Relaxed surfaces of SrCaScO3Cl (P4/nmm)

Miller indices refer to the conventional cell with roughly a = 4.0 Å, c = 13.6 Å. A slab's termination, or an adsorbate's site, needn't be the most stable one. Unless it was free, the lattice is the bulk crystal's, which may come from another functional.

A (001) slab (2 Ca, 2 Cl, 6 O, 2 Sc and 2 Sr atoms), relaxed in r2SCAN+rVV10:
14
Lattice="4.0121 0 0 0 4.0121 0 0 0 27.1591" pbc="T T F"
Cl 3.009 3.009 7.653
Ca 1.003 1.003 8.823
O 3.009 1.003 10.195
O 1.003 3.009 10.195
Sc 3.009 3.009 10.507
Sr 1.003 1.003 12.25
O 3.009 3.009 12.514
O 1.003 1.003 14.645
Sr 3.009 3.009 14.909
Sc 1.003 1.003 16.652
O 3.009 1.003 16.964
O 1.003 3.009 16.964
Ca 3.009 3.009 18.337
Cl 1.003 1.003 19.506
